Relaxed structures from a DFT study of interstitial H in amorphous In-Zn oxide (In:Zn = 1:3)

They can include metastable forms and reference structures, such as a clean host or a free molecule. Learned potentials proposed many of the starting structures, and made any amorphous part.

A periodic cell (HIn18O81Zn54, charge -1), relaxed in HSE06:
154
Lattice="12.4634 0 0 0 12.4634 0 0 0 12.4634" pbc="T T T"
Zn 7.527 10.869 0.001
O 10.467 6.971 0.196
O 3.297 3.686 0.411
Zn 7.624 7.678 0.446
Zn 4.328 2.067 0.837
Zn 7.133 4.633 0.909
Zn 10.936 5.027 0.914
Zn 4.056 5.385 1.033
In 10.548 9.081 0.965
O 6.172 11.846 0.964
O 0.72 1.9 1.113
Zn 9.047 2.754 1.182
Zn 2.825 8.196 1.229
Zn 9.985 12.114 1.242
Zn 1.548 3.892 1.265
O 4.808 8.752 1.252
Zn 0.745 10.464 1.253
O 3.306 0.443 1.43
O 0.109 8.459 1.373
O 8.934 10.386 1.375
In 4.334 10.957 1.394
O 5.907 2.67 1.704
O 2.542 6.404 1.746
O 8.868 4.577 1.907
O 2.451 9.993 1.922
Zn 6.708 0.939 1.965
O 8.77 1.037 1.992
O 5.727 5.562 2.017
O 11.566 11.142 1.992
O 7.795 7.59 2.314
O 11.376 5.783 2.708
In 5.717 7.611 2.846
O 10.184 8.346 2.947
Zn 0.358 1.718 3.043
In 9.296 6.264 2.987
Zn 5.265 3.835 3.135
O 1.236 3.491 3.193
In 12.167 7.791 3.429
In 8.525 9.542 3.434
Zn 3.106 0.61 3.453
O 6.478 9.574 3.634
O 4.079 11.353 3.598
Zn 2.898 6.542 3.66
O 11.061 1.141 3.887
Zn 0.139 4.851 3.941
O 6.743 0.614 3.991
O 4.036 2.161 4.047
In 11.643 11.517 4.046
In 8.845 0.762 4.085
O 3.852 4.966 4.103
O 3.844 8.265 4.076
In 2.613 9.953 4.106
O 1.242 0.333 4.213
O 0.474 9.683 4.212
Zn 5.888 11.367 4.281
O 1.137 6.554 4.415
O 9.385 11.237 4.452
Zn 2.706 3.465 4.601
O 6.233 3.772 4.881
O 8.787 5.637 4.935
O 6.078 7.011 4.899
Zn 5.662 1.874 5.136
O 11.302 7.279 5.34
O 11.607 4.043 5.444
Zn 5.174 5.366 5.426
Zn 5.405 8.849 5.36
Zn 10.884 2.225 5.541
Zn 8.007 3.918 5.502
O 8.944 2.186 5.605
O 8.713 8.78 5.694
Zn 10.523 5.536 5.797
Zn 7.744 7.073 5.841
H 3.679 0.498 5.94
O 6.17 10.686 6.074
Zn 0.876 0.534 6.15
Zn 0.64 6.982 6.24
Zn 0.431 9.918 6.233
O 11.888 11.546 6.15
O 1.985 3.746 6.345
O 2.386 10.042 6.29
In 8.169 10.565 6.697
Zn 0.218 3.489 7.031
In 10.345 8.211 7.013
O 5.993 1.73 7.098
O 11.946 1.679 7.114
O 4.772 8.588 7.22
O 4.689 5.268 7.359
Zn 2.905 8.45 7.368
O 12.385 8.53 7.408
O 7.785 3.878 7.533
In 3.927 1.024 7.597
Zn 8.193 1.863 7.604
O 10.318 6.202 7.604
O 1.987 6.77 7.645
Zn 10.687 11.948 7.645
O 8.698 12.411 7.612
O 7.397 6.853 7.74
Zn 5.332 10.385 7.839
O 1.743 0.382 7.91
In 2.644 4.737 8.014
Zn 5.44 6.94 7.961
O 9.957 10.034 7.955
In 5.758 3.58 8.071
Zn 2.369 11.05 8.108
Zn 8.616 5.449 8.342
O 3.762 2.842 8.558
O 7.13 10.125 8.59
O 4.177 11.664 8.684
O 0.368 4.319 8.761
Zn 0.302 1.186 8.999
Zn 0.827 8.022 9.044
Zn 11.416 5.597 9.135
O 2.127 9.453 9.148
Zn 7.35 8.29 9.262
Zn 7.485 11.947 9.281
O 11.36 12.293 9.459
O 8.74 2.02 9.661
O 5.658 7.49 9.833
O 9.148 7.94 9.8
O 9.691 5.055 9.94
In 9.73 9.844 10.043
O 6.231 0.603 10.104
O 2.705 4.803 10.147
O 5.779 3.894 10.168
O 12.349 6.923 10.195
Zn 9.737 0.609 10.444
Zn 3.872 3.199 10.584
Zn 4.639 12.182 10.612
Zn 0.899 4.036 10.654
O 0.73 2.013 10.755
Zn 6.887 2.21 10.774
Zn 6.001 5.718 10.818
O 8.646 11.423 10.821
Zn 9.239 3.499 10.892
Zn 2.327 9.918 11.021
Zn 2.875 6.412 11.064
Zn 9.346 6.552 11.116
Zn 11.904 11.53 11.217
O 3.766 1.372 11.343
O 11.171 9.748 11.522
In 5.13 8.567 11.604
O 4.147 10.479 11.577
O 2.117 8.045 11.75
O 7.129 9.093 11.771
O 7.569 6.05 11.929
O 4.566 6.494 11.931
O 1.245 11.353 11.916
O 10.763 0.419 12.113
Zn 11.797 2.052 12.231
O 7.765 3.125 12.171
In 0.183 7.092 12.217
In 1.972 0.864 12.26
O 10.505 3.394 12.449
O 0.45 4.971 12.404

A periodic cell (HIn18O81Zn54, charge -1), relaxed in r2SCAN:
154
Lattice="12.4634 0 0 0 12.4634 0 0 0 12.4634" pbc="T T T"
O 10.562 3.385 0.128
O 10.142 7.302 0.171
O 3.343 3.745 0.308
Zn 7.94 7.76 0.374
Zn 4.271 2.079 0.826
Zn 7.226 4.767 0.804
Zn 4.237 5.393 0.891
In 10.532 9.267 1.034
O 6.156 11.835 0.958
O 0.516 1.252 1.1
Zn 1.787 4.478 1.235
Zn 11.534 4.598 1.243
Zn 2.72 8.147 1.2
O 4.733 8.75 1.21
Zn 0.741 10.553 1.216
Zn 9.961 12.195 1.229
Zn 9.036 2.813 1.286
O 3.333 0.451 1.446
O 0.095 8.472 1.367
O 8.861 10.503 1.432
In 4.297 10.969 1.373
O 2.642 6.285 1.749
O 5.779 2.599 1.825
Zn 6.68 0.92 1.95
O 2.415 9.972 1.899
O 8.718 1.059 1.987
O 5.793 5.611 1.968
O 11.511 11.116 1.972
O 8.622 4.483 2.142
O 7.791 7.653 2.273
O 0.524 3.68 2.482
O 11.349 5.869 2.695
In 5.719 7.663 2.775
Zn 0.329 1.751 2.927
In 9.292 6.281 2.871
O 10.175 8.421 2.987
Zn 5.524 3.993 3.095
H 2.696 2.379 3.323
In 12.152 7.816 3.425
Zn 3.028 0.679 3.542
In 8.482 9.554 3.467
O 6.404 9.585 3.642
O 4.005 11.414 3.609
Zn 2.975 6.419 3.706
O 10.998 1.147 3.865
O 6.712 0.627 3.997
Zn 0.213 4.86 3.954
O 3.816 8.207 4.041
In 11.652 11.546 4.034
In 8.825 0.777 4.085
O 3.885 4.756 4.079
In 2.597 9.927 4.084
O 1.124 0.345 4.191
O 0.459 9.697 4.22
Zn 5.814 11.397 4.274
O 1.18 6.534 4.379
O 9.303 11.246 4.561
Zn 2.957 3.165 4.798
O 6.055 6.967 4.842
O 6.226 3.698 4.904
O 8.786 5.662 4.882
Zn 5.828 1.802 5.293
Zn 5.42 8.839 5.324
O 3.869 1.458 5.447
O 11.619 4.031 5.37
Zn 5.165 5.341 5.425
O 11.337 7.284 5.354
Zn 10.871 2.223 5.521
Zn 8.04 3.956 5.463
O 8.927 2.21 5.619
Zn 10.528 5.541 5.709
O 8.684 8.763 5.703
Zn 7.729 7.058 5.796
Zn 0.834 0.573 6.107
O 6.176 10.758 6.051
O 1.955 3.92 6.227
Zn 0.648 6.999 6.223
Zn 0.413 9.941 6.239
O 11.879 11.576 6.157
O 2.384 10.083 6.273
In 8.212 10.637 6.629
Zn 0.227 3.538 6.968
O 11.966 1.733 7.103
In 10.313 8.188 7.068
O 4.788 8.617 7.167
O 6.065 1.694 7.27
O 4.687 5.291 7.335
Zn 2.916 8.489 7.34
O 12.37 8.558 7.407
In 3.927 1.111 7.537
O 7.784 3.898 7.505
O 10.315 6.13 7.548
O 8.723 0.003 7.65
O 1.986 6.82 7.635
Zn 8.224 1.908 7.655
O 7.383 6.818 7.694
Zn 10.696 11.961 7.658
O 1.816 0.458 7.804
Zn 5.347 10.423 7.796
Zn 5.43 6.965 7.931
O 9.966 10.075 7.937
In 2.629 4.783 8
In 5.771 3.614 8.108
Zn 2.363 11.095 8.091
Zn 8.626 5.436 8.331
O 3.733 2.923 8.547
O 7.136 10.153 8.54
O 4.19 11.736 8.59
O 0.408 4.334 8.715
Zn 0.331 1.272 8.967
Zn 0.829 8.072 9.03
Zn 11.431 5.576 9.067
Zn 7.378 8.314 9.143
O 2.161 9.479 9.108
Zn 7.476 11.96 9.255
O 11.421 12.364 9.429
O 9.202 7.919 9.594
O 8.754 2.1 9.696
O 5.704 7.544 9.782
O 9.732 5.033 9.935
In 9.73 9.823 10.043
O 2.687 4.859 10.142
O 12.192 7.024 10.093
O 6.28 0.595 10.195
O 5.778 3.917 10.205
Zn 9.722 0.627 10.382
Zn 3.848 3.256 10.606
Zn 0.895 4.058 10.639
Zn 4.646 12.2 10.578
Zn 5.999 5.774 10.749
O 0.717 2.07 10.755
Zn 6.917 2.238 10.801
O 8.655 11.428 10.783
Zn 9.305 3.531 10.99
Zn 9.358 6.583 11.002
Zn 2.353 9.892 11.001
Zn 2.768 6.468 11.062
Zn 11.916 11.548 11.174
O 3.76 1.39 11.306
O 11.217 9.751 11.502
O 4.17 10.498 11.523
In 5.224 8.599 11.593
O 1.997 8.059 11.749
O 7.228 9.133 11.73
O 4.53 6.552 11.834
O 1.263 11.305 11.848
O 7.569 6.116 11.851
O 10.692 0.384 12.046
In 12.371 7.261 12.113
In 1.989 0.822 12.238
O 7.784 3.162 12.213
Zn 11.786 1.97 12.261
O 0.47 5.165 12.287
Zn 7.533 10.932 12.428

A periodic cell (HIn18O81Zn54, charge -1), relaxed in HSE06:
154
Lattice="12.4634 0 0 0 12.4634 0 0 0 12.4634" pbc="T T T"
O 10.564 3.38 0.123
O 10.15 7.319 0.164
O 3.346 3.751 0.312
Zn 7.949 7.76 0.383
Zn 4.248 2.083 0.846
Zn 7.247 4.777 0.814
Zn 4.241 5.4 0.902
In 10.537 9.267 1.036
O 6.153 11.818 0.987
O 0.53 1.273 1.089
Zn 1.782 4.489 1.224
Zn 11.53 4.604 1.235
Zn 2.745 8.143 1.185
O 4.745 8.744 1.218
Zn 0.745 10.534 1.214
Zn 9.969 12.195 1.238
Zn 9.033 2.809 1.278
O 3.326 0.436 1.44
O 0.085 8.47 1.362
O 8.876 10.495 1.429
In 4.296 10.964 1.372
O 2.644 6.286 1.744
O 5.757 2.572 1.854
O 2.426 9.963 1.895
Zn 6.685 0.909 1.974
O 8.725 1.059 2.008
O 5.797 5.614 1.978
O 11.52 11.116 1.981
O 8.639 4.484 2.145
O 7.803 7.639 2.282
O 0.515 3.697 2.473
O 11.33 5.884 2.687
In 5.739 7.667 2.779
Zn 0.343 1.761 2.917
In 9.285 6.275 2.888
O 10.174 8.43 2.985
Zn 5.532 3.994 3.099
H 2.659 2.377 3.33
In 12.142 7.824 3.416
In 8.497 9.563 3.463
Zn 3.024 0.66 3.551
O 6.431 9.575 3.634
O 4.008 11.395 3.607
Zn 2.969 6.416 3.698
O 11 1.146 3.872
Zn 0.179 4.876 3.939
O 6.728 0.614 4.02
O 3.823 8.204 4.035
In 11.668 11.561 4.027
In 8.835 0.768 4.096
O 3.887 4.76 4.085
In 2.608 9.91 4.069
O 1.117 0.344 4.191
O 0.474 9.698 4.196
Zn 5.826 11.381 4.26
O 1.169 6.546 4.358
O 9.305 11.244 4.553
Zn 2.968 3.171 4.814
O 6.059 6.971 4.842
O 6.224 3.698 4.911
O 8.784 5.658 4.889
Zn 5.837 1.799 5.303
O 11.339 7.285 5.338
Zn 5.415 8.831 5.323
O 11.616 4.05 5.378
Zn 5.167 5.344 5.426
O 3.877 1.462 5.454
Zn 10.871 2.239 5.516
Zn 8.034 3.947 5.476
O 8.929 2.201 5.619
Zn 10.52 5.554 5.721
O 8.694 8.77 5.708
Zn 7.733 7.063 5.799
O 6.184 10.731 6.037
Zn 0.821 0.574 6.11
O 11.872 11.57 6.146
O 1.962 3.926 6.247
Zn 0.66 7 6.204
Zn 0.429 9.949 6.207
O 2.392 10.083 6.256
In 8.202 10.623 6.64
Zn 0.23 3.552 6.972
In 10.333 8.207 7.025
O 11.974 1.748 7.094
O 4.777 8.615 7.169
O 6.06 1.708 7.284
O 4.688 5.291 7.34
Zn 2.908 8.501 7.35
O 12.379 8.563 7.37
In 3.921 1.129 7.534
O 7.779 3.901 7.515
O 10.308 6.173 7.549
O 1.986 6.823 7.63
O 8.717 12.444 7.645
Zn 8.217 1.898 7.662
O 7.375 6.825 7.695
Zn 10.689 11.929 7.66
O 1.823 0.463 7.796
Zn 5.344 10.423 7.777
Zn 5.428 6.97 7.935
In 2.633 4.792 8.002
O 9.963 10.049 7.951
In 5.769 3.623 8.107
Zn 2.384 11.103 8.069
Zn 8.626 5.449 8.325
O 3.738 2.929 8.539
O 7.125 10.151 8.53
O 4.2 11.756 8.568
O 0.391 4.363 8.713
Zn 0.328 1.262 8.958
Zn 0.812 8.087 9.006
Zn 11.417 5.606 9.073
Zn 7.364 8.316 9.146
O 2.145 9.497 9.101
Zn 7.477 11.939 9.27
O 11.423 12.354 9.421
O 9.167 7.924 9.639
O 8.756 2.084 9.702
O 5.692 7.543 9.792
O 9.724 5.034 9.934
O 2.682 4.855 10.132
O 12.183 7.057 10.095
In 9.742 9.802 10.052
O 6.295 0.569 10.234
O 5.779 3.917 10.195
Zn 9.723 0.6 10.377
Zn 3.849 3.25 10.598
Zn 0.891 4.056 10.623
Zn 4.64 12.204 10.573
O 0.713 2.069 10.746
Zn 6.922 2.238 10.791
Zn 5.998 5.778 10.758
O 8.667 11.399 10.778
Zn 9.305 3.524 10.987
Zn 9.35 6.573 11.012
Zn 2.351 9.887 10.999
Zn 2.772 6.454 11.073
Zn 11.912 11.552 11.179
O 3.739 1.384 11.304
O 11.213 9.759 11.508
O 4.171 10.481 11.52
In 5.224 8.594 11.603
O 1.993 8.053 11.745
O 4.528 6.557 11.841
O 7.205 9.127 11.757
O 1.262 11.308 11.849
O 7.565 6.118 11.862
O 10.688 0.386 12.049
In 12.37 7.27 12.108
In 1.987 0.811 12.24
O 7.781 3.163 12.215
Zn 11.789 1.966 12.25
O 0.462 5.182 12.277
Zn 7.529 10.919 12.441

A periodic cell (HIn18O81Zn54, charge -1), relaxed in r2SCAN:
154
Lattice="12.4634 0 0 0 12.4634 0 0 0 12.4634" pbc="T T T"
O 10.541 6.95 0.124
O 10.407 3.431 0.188
O 3.315 3.694 0.345
Zn 7.614 7.906 0.381
Zn 4.285 2.048 0.814
Zn 7.359 4.97 0.876
Zn 11.137 5.071 0.886
O 6.102 11.795 0.927
Zn 4.118 5.359 0.971
In 10.556 9.036 0.954
O 0.677 1.992 1.11
Zn 9.94 12.007 1.126
O 4.77 8.786 1.193
Zn 8.918 2.657 1.28
Zn 1.606 3.923 1.298
Zn 2.803 8.157 1.252
O 8.876 10.283 1.283
Zn 0.71 10.435 1.26
O 0.141 8.416 1.377
In 4.258 10.974 1.379
O 3.225 0.492 1.558
O 2.602 6.335 1.742
O 8.65 0.802 1.821
O 5.711 2.484 1.934
O 2.419 9.969 1.916
Zn 6.641 0.825 1.97
O 5.8 5.591 1.959
O 11.5 11.066 1.953
O 7.704 7.723 2.236
O 11.379 5.649 2.735
In 9.137 6.101 2.747
In 5.663 7.674 2.822
O 10.146 8.246 2.905
Zn 0.353 1.701 3.024
Zn 5.516 3.986 3.08
O 8.952 3.132 3.215
O 1.373 3.41 3.241
H 9.865 3.396 3.398
In 12.118 7.708 3.43
In 8.514 9.505 3.428
Zn 3.062 0.533 3.596
O 4.062 11.308 3.624
Zn 2.923 6.403 3.673
O 6.432 9.575 3.696
O 11.07 1.134 3.871
O 6.728 0.625 4.003
In 8.848 0.903 3.966
Zn 0.219 4.77 3.967
O 3.808 8.184 4.047
In 11.555 11.468 4.023
O 3.907 4.781 4.059
In 2.569 9.883 4.095
O 1.175 0.266 4.171
O 0.415 9.642 4.212
Zn 5.886 11.38 4.276
O 1.156 6.5 4.412
O 9.32 11.278 4.425
Zn 2.769 3.345 4.715
O 8.749 5.625 4.845
O 6.246 3.716 4.882
O 6.051 6.975 4.877
O 3.715 1.614 5.159
Zn 5.752 1.843 5.172
Zn 8.098 3.826 5.367
O 11.55 3.985 5.387
Zn 5.182 5.326 5.43
O 11.317 7.266 5.371
Zn 5.449 8.86 5.357
Zn 10.863 2.156 5.578
Zn 10.488 5.533 5.686
O 8.691 8.785 5.685
O 8.949 2.079 5.766
Zn 7.753 7.048 5.785
Zn 0.787 0.542 6.065
O 6.189 10.792 6.087
O 11.851 11.553 6.142
Zn 0.635 6.976 6.241
Zn 0.377 9.902 6.228
O 1.902 3.942 6.309
O 2.351 10.069 6.269
In 8.204 10.648 6.655
Zn 0.167 3.552 7.002
O 5.863 1.692 7.135
O 11.966 1.7 7.14
In 10.288 8.169 7.067
O 4.795 8.652 7.187
O 4.697 5.28 7.344
Zn 2.926 8.488 7.323
In 3.819 1.172 7.409
O 12.344 8.538 7.429
O 7.766 3.844 7.529
O 10.309 6.111 7.557
O 2.001 6.833 7.641
O 8.715 -0.001 7.746
O 1.808 0.459 7.736
Zn 8.34 1.927 7.713
O 7.416 6.86 7.709
Zn 10.695 11.97 7.66
Zn 5.356 10.467 7.825
Zn 5.461 6.97 7.893
O 9.962 10.076 7.911
In 2.632 4.795 8.03
In 5.751 3.571 8.099
Zn 2.377 11.1 8.064
Zn 8.6 5.419 8.319
O 4.174 11.801 8.549
O 3.699 2.91 8.57
O 7.138 10.171 8.589
O 0.369 4.298 8.764
Zn 0.326 1.266 8.965
Zn 0.851 8.065 9.022
Zn 11.413 5.582 9.098
O 2.123 9.527 9.123
Zn 7.343 8.333 9.258
Zn 7.47 11.983 9.317
O 11.418 12.336 9.445
O 9.202 7.966 9.66
O 8.747 2.117 9.803
O 5.631 7.508 9.771
O 9.692 5.068 9.948
In 9.739 9.887 10.009
O 12.391 6.903 10.129
O 5.779 3.905 10.212
O 2.696 4.846 10.166
O 6.281 0.63 10.257
Zn 9.774 0.658 10.447
Zn 4.611 12.243 10.531
Zn 3.842 3.23 10.622
Zn 0.905 4.051 10.654
O 0.699 2.038 10.754
Zn 6.021 5.764 10.766
O 8.694 11.476 10.833
Zn 6.894 2.288 10.875
Zn 9.236 3.598 11.025
Zn 2.912 6.458 11.04
Zn 9.404 6.643 11.047
Zn 2.302 9.972 10.999
Zn 11.919 11.53 11.192
O 3.727 1.371 11.367
In 5.079 8.622 11.532
O 11.208 9.729 11.489
O 4.112 10.554 11.511
O 7.093 9.19 11.576
O 2.165 8.086 11.733
O 7.604 6.238 11.839
O 4.606 6.511 11.915
O 1.235 11.36 11.952
O 10.815 0.436 12.105
In 0.222 7.146 12.141
Zn 11.736 2.126 12.242
In 1.917 0.885 12.298
O 7.706 3.296 12.333
O 0.484 4.976 12.401
Zn 7.493 10.932 12.392

A periodic cell (HIn18O81Zn54, charge -1), relaxed in HSE06:
154
Lattice="12.4634 0 0 0 12.4634 0 0 0 12.4634" pbc="T T T"
O 10.548 6.965 0.118
O 10.417 3.429 0.184
O 3.323 3.701 0.35
Zn 7.601 7.886 0.394
Zn 4.263 2.049 0.836
Zn 7.422 4.985 0.904
Zn 11.128 5.082 0.887
Zn 4.133 5.367 0.981
In 10.567 9.035 0.957
O 6.098 11.778 0.955
O 0.696 1.992 1.102
Zn 9.952 12.006 1.131
Zn 2.815 8.148 1.235
O 4.776 8.78 1.201
Zn 8.927 2.655 1.283
Zn 1.612 3.941 1.291
O 8.898 10.277 1.267
Zn 0.721 10.427 1.252
O 0.138 8.411 1.367
In 4.259 10.965 1.383
O 3.22 0.472 1.551
O 2.602 6.331 1.736
O 8.655 0.799 1.825
O 2.431 9.962 1.91
O 11.523 11.078 1.948
Zn 6.649 0.817 1.989
O 5.687 2.458 1.965
O 5.806 5.606 1.966
O 7.707 7.753 2.251
O 11.382 5.665 2.735
In 9.123 6.088 2.743
In 5.683 7.684 2.831
O 10.151 8.26 2.9
Zn 0.362 1.708 3.02
Zn 5.537 3.995 3.075
O 8.951 3.094 3.231
O 1.366 3.424 3.239
H 9.849 3.391 3.409
In 12.111 7.708 3.417
In 8.524 9.52 3.408
Zn 3.062 0.511 3.606
O 4.062 11.292 3.628
Zn 2.923 6.398 3.66
O 6.454 9.578 3.707
O 11.081 1.143 3.875
O 6.747 0.614 4.024
In 8.862 0.893 3.967
Zn 0.212 4.784 3.963
O 3.82 8.181 4.036
In 11.56 11.48 4.006
O 3.913 4.785 4.06
In 2.579 9.863 4.078
O 1.172 0.271 4.166
O 0.432 9.645 4.184
O 9.362 11.279 4.344
Zn 5.894 11.371 4.284
O 1.156 6.521 4.396
Zn 2.768 3.357 4.717
O 6.245 3.715 4.885
O 8.75 5.625 4.851
O 6.056 6.984 4.885
O 3.709 1.616 5.161
Zn 5.75 1.842 5.172
Zn 8.095 3.815 5.364
O 11.551 4.008 5.397
Zn 5.187 5.328 5.426
O 11.325 7.274 5.356
Zn 5.443 8.854 5.36
Zn 10.866 2.177 5.57
Zn 10.485 5.553 5.685
O 8.702 8.803 5.704
O 8.956 2.067 5.771
Zn 7.759 7.055 5.789
Zn 0.772 0.54 6.061
O 6.188 10.772 6.096
O 11.838 11.548 6.127
Zn 0.65 6.981 6.224
Zn 0.392 9.915 6.187
O 2.36 10.069 6.248
O 1.909 3.963 6.316
In 8.166 10.6 6.726
Zn 0.175 3.564 7.004
In 10.314 8.188 7.027
O 5.841 1.704 7.138
O 11.978 1.717 7.127
O 4.779 8.646 7.191
O 4.7 5.279 7.346
Zn 2.914 8.502 7.337
In 3.811 1.188 7.405
O 12.356 8.553 7.392
O 7.759 3.841 7.535
O 10.3 6.154 7.554
O 2 6.836 7.641
O 1.814 0.465 7.72
Zn 8.353 1.917 7.713
O 7.41 6.869 7.714
Zn 10.684 11.926 7.662
O 8.703 12.43 7.742
Zn 5.332 10.46 7.824
Zn 5.461 6.973 7.899
O 9.951 10.044 7.946
In 2.638 4.805 8.027
Zn 2.387 11.108 8.042
In 5.747 3.575 8.091
Zn 8.6 5.426 8.308
O 4.172 11.819 8.54
O 3.697 2.919 8.556
O 7.104 10.164 8.612
O 0.35 4.32 8.763
Zn 0.321 1.261 8.954
Zn 0.834 8.079 9
Zn 11.399 5.605 9.098
O 2.106 9.545 9.113
Zn 7.325 8.325 9.286
Zn 7.47 11.972 9.339
O 11.423 12.328 9.433
O 9.164 7.97 9.723
O 8.755 2.1 9.8
O 5.607 7.505 9.782
O 9.684 5.061 9.944
In 9.745 9.861 10.039
O 12.371 6.937 10.124
O 5.775 3.899 10.197
O 2.69 4.843 10.152
O 6.288 0.614 10.291
Zn 9.778 0.633 10.438
Zn 4.604 12.248 10.53
Zn 3.84 3.223 10.608
Zn 0.901 4.048 10.64
O 0.698 2.036 10.749
Zn 6.006 5.759 10.78
O 8.702 11.452 10.832
Zn 6.899 2.292 10.868
Zn 9.239 3.586 11.025
Zn 2.903 6.443 11.05
Zn 2.305 9.966 10.994
Zn 9.39 6.617 11.064
Zn 11.921 11.537 11.193
O 3.711 1.371 11.367
In 5.077 8.616 11.545
O 11.213 9.738 11.498
O 4.114 10.535 11.507
O 7.07 9.181 11.603
O 2.147 8.078 11.724
O 7.586 6.233 11.841
O 4.591 6.521 11.917
O 1.241 11.37 11.942
O 10.814 0.438 12.099
In 0.207 7.152 12.128
Zn 11.746 2.119 12.249
In 1.918 0.881 12.297
O 7.712 3.291 12.336
O 0.479 4.995 12.388
Zn 7.488 10.915 12.408

A periodic cell (In18O81Zn54), relaxed in r2SCAN:
153
Lattice="12.4634 0 0 0 12.4634 0 0 0 12.4634" pbc="T T T"
O 10.467 3.454 0.169
O 10.485 6.934 0.241
O 3.311 3.671 0.357
Zn 7.65 7.786 0.424
Zn 4.309 2.016 0.79
Zn 7.144 4.711 0.948
Zn 11.232 5.04 0.886
Zn 4.043 5.38 0.943
O 6.156 11.841 0.946
In 10.57 9.1 0.99
O 0.683 1.979 1.113
Zn 2.851 8.161 1.242
O 4.822 8.773 1.222
Zn 9.976 12.087 1.214
Zn 9.018 2.768 1.319
Zn 1.609 3.881 1.307
Zn 0.759 10.444 1.266
O 0.146 8.441 1.393
O 8.909 10.367 1.391
In 4.312 10.975 1.382
O 3.247 0.479 1.565
O 2.586 6.367 1.789
O 5.725 2.536 1.895
O 2.465 9.964 1.922
Zn 6.694 0.894 1.969
O 8.738 0.977 1.959
O 5.695 5.586 1.977
O 11.548 11.084 1.976
O 7.814 7.555 2.279
O 8.529 4.318 2.455
O 11.428 5.687 2.714
In 5.714 7.617 2.832
In 9.365 6.248 2.889
Zn 0.337 1.699 3.023
O 10.227 8.308 2.957
Zn 5.328 3.969 3.074
O 1.35 3.41 3.252
In 12.216 7.739 3.451
In 8.538 9.467 3.477
Zn 3.073 0.521 3.596
O 4.088 11.303 3.623
Zn 2.96 6.41 3.705
O 6.475 9.513 3.659
O 11.051 1.103 3.866
O 6.728 0.569 3.992
Zn 0.229 4.784 3.999
In 11.652 11.462 4.039
In 8.851 0.688 4.051
O 3.863 8.171 4.084
In 2.631 9.865 4.108
O 1.177 0.283 4.181
O 3.865 4.768 4.155
O 0.486 9.641 4.23
Zn 5.897 11.315 4.271
O 1.189 6.489 4.444
Zn 8.143 3.898 4.481
O 9.371 11.182 4.512
Zn 2.728 3.311 4.75
O 6.27 3.705 4.784
O 8.838 5.688 4.861
O 6.082 6.927 4.888
O 3.74 1.602 5.149
Zn 5.782 1.854 5.145
O 8.881 2.286 5.401
O 11.597 4.008 5.43
O 11.343 7.244 5.369
Zn 5.46 8.79 5.388
Zn 10.827 2.228 5.501
Zn 5.236 5.272 5.471
O 8.699 8.74 5.702
Zn 10.51 5.506 5.8
Zn 7.756 7 5.84
Zn 0.767 0.566 6.078
O 6.2 10.69 6.066
O 11.88 11.529 6.154
Zn 0.649 6.963 6.272
Zn 0.434 9.906 6.258
O 2.402 10.049 6.283
O 1.897 3.805 6.386
In 8.214 10.604 6.668
O 5.901 1.691 7.096
O 11.863 1.662 7.114
Zn 0.141 3.495 7.072
In 10.325 8.188 7.051
O 4.822 8.604 7.244
In 3.836 1.169 7.392
Zn 8.179 1.94 7.419
O 4.71 5.245 7.369
Zn 2.949 8.47 7.367
O 12.37 8.536 7.438
O 8.708 0.071 7.571
O 10.303 6.15 7.614
Zn 10.694 12.019 7.648
O 1.796 0.471 7.74
O 7.75 3.784 7.698
O 2.011 6.809 7.668
O 7.424 6.822 7.741
Zn 5.37 10.443 7.83
O 9.961 10.09 7.931
In 2.645 4.763 8.038
Zn 5.463 6.918 7.964
Zn 2.378 11.104 8.061
In 5.76 3.542 8.179
Zn 8.61 5.362 8.345
O 4.178 11.79 8.514
O 3.726 2.874 8.594
O 7.167 10.188 8.597
O 0.346 4.306 8.794
Zn 0.321 1.235 8.973
Zn 0.854 8.066 9.047
O 2.135 9.525 9.129
Zn 11.402 5.595 9.153
Zn 7.386 8.313 9.2
Zn 7.528 12.047 9.268
O 11.416 12.315 9.459
O 5.724 7.484 9.828
O 9.193 7.945 9.755
O 8.759 2.058 9.859
O 9.699 5.067 9.999
In 9.723 9.873 10.035
O 6.249 0.643 10.14
O 2.7 4.837 10.167
O 12.366 6.937 10.167
O 5.753 3.89 10.29
Zn 9.795 0.648 10.493
Zn 4.623 12.226 10.504
Zn 3.848 3.218 10.651
Zn 0.917 4.041 10.662
O 0.709 2.024 10.756
Zn 6.043 5.732 10.848
O 8.677 11.472 10.83
Zn 6.925 2.233 10.856
Zn 9.226 3.557 11.015
Zn 2.886 6.468 11.015
Zn 2.345 9.96 11.006
Zn 9.369 6.6 11.125
Zn 11.931 11.507 11.201
O 3.737 1.341 11.375
O 11.199 9.718 11.518
O 4.163 10.535 11.519
In 5.147 8.61 11.562
O 2.155 8.088 11.745
O 7.164 9.147 11.708
O 4.574 6.525 11.909
O 7.611 6.082 11.998
O 1.255 11.344 11.95
O 10.837 0.41 12.146
Zn 11.751 2.108 12.223
In 0.202 7.175 12.169
In 1.927 0.868 12.304
O 7.722 3.181 12.326
O 0.54 5.001 12.403
Zn 7.534 10.918 12.436
